Relaxed point defects in WTa4Ni15 (I4/m)

Each is one defect in a periodic cell, named by the atoms that it adds and removes. Nearby atoms may have rearranged, and its site needn't be the most stable one. Unless it was free, the lattice is the bulk crystal's, which may come from another functional.

One interstitial C atom (CNi60Ta16W4), relaxed in r2SCAN with the lattice free:
81
Lattice="-8.0783 0.023 -7.4083 -0.0231 8.0439 -7.4083 -16.1105 -16.0417 -14.8166" pbc="T T T"
Ni -20.176 -7.979 -24.082
Ni -18.602 -4.779 -24.088
Ni -21.771 -11.207 -24.02
Ta -22.588 -12.813 -22.237
Ta -20.963 -9.587 -22.238
Ni -18.535 -8.799 -22.249
Ta -19.379 -6.393 -22.239
Ni -16.947 -5.608 -22.247
Ta -17.764 -3.176 -22.228
Ni -20.972 -13.597 -20.364
Ni -19.373 -10.427 -20.371
Ni -16.962 -9.578 -20.417
Ni -17.736 -7.198 -20.403
Ni -15.348 -6.395 -20.393
Ni -16.134 -3.972 -20.385
Ni -14.544 -0.764 -20.394
Ni -19.363 -14.4 -18.522
Ni -17.821 -11.251 -18.522
Ta -15.496 -10.331 -18.522
Ta -18.545 -8.817 -18.522
Ni -16.153 -7.939 -18.522
Ta -13.726 -7.193 -18.522
Ni -14.518 -4.781 -18.522
W -12.137 -3.992 -18.522
Ta -15.314 -2.369 -18.522
Ni -12.903 -1.602 -18.522
Ta -13.721 0.814 -18.522
Ni -17.715 -15.243 -16.665
Ni -16.162 -12.016 -16.658
Ni -15.348 -6.395 -16.652
Ni -12.917 -5.576 -16.681
Ni -13.709 -3.186 -16.672
Ni -11.318 -2.406 -16.674
Ni -12.107 0.014 -16.667
Ni -10.496 3.232 -16.655
Ni -16.962 -9.578 -16.627
Ni -14.566 -8.776 -16.639
Ni -15.317 -10.392 -14.829
Ni -13.736 -7.205 -14.818
Ni -12.11 -3.993 -14.808
Ta -12.908 -1.566 -14.807
Ni -10.48 -0.778 -14.796
W -8.079 0.029 -14.808
Ni -8.892 2.413 -14.798
Ta -9.709 4.844 -14.817
Ni -13.686 -11.23 -12.964
Ni -12.084 -8.03 -12.969
Ni -12.869 -5.61 -12.973
Ni -10.473 -4.812 -12.982
Ni -11.268 -2.412 -12.967
Ni -8.856 -1.563 -12.985
Ni -9.683 0.822 -12.971
Ni -7.284 1.598 -12.979
Ni -8.13 4.049 -12.979
Ni -6.534 7.289 -12.997
Ni -11.266 -6.454 -11.114
Ta -8.87 -5.585 -11.114
W -11.92 -4.087 -11.114
Ni -9.637 -3.16 -11.114
Ta -10.486 -0.769 -11.114
Ni -8.068 0.012 -11.114
Ni -6.506 3.142 -11.114
C -5.627 4.804 -11.114
Ni -4.837 6.514 -11.114
Ni -8.056 -3.995 -9.251
Ni -4.814 2.41 -9.255
Ni -3.213 5.608 -9.261
Ni -9.657 -7.221 -9.234
Ni -8.856 -1.563 -9.243
Ni -6.466 -0.787 -9.243
Ni -7.284 1.598 -9.25
Ta -6.455 -4.815 -7.399
Ni -7.262 -2.371 -7.399
W -8.079 0.029 -7.42
Ni -5.681 0.816 -7.41
Ta -3.245 1.605 -7.398
Ni -4.054 4.028 -7.42
Ni -5.638 -3.209 -5.617
Ni -4.043 0.019 -5.554
Ni -2.469 3.219 -5.548
Ta -0.829 2.405 -3.706
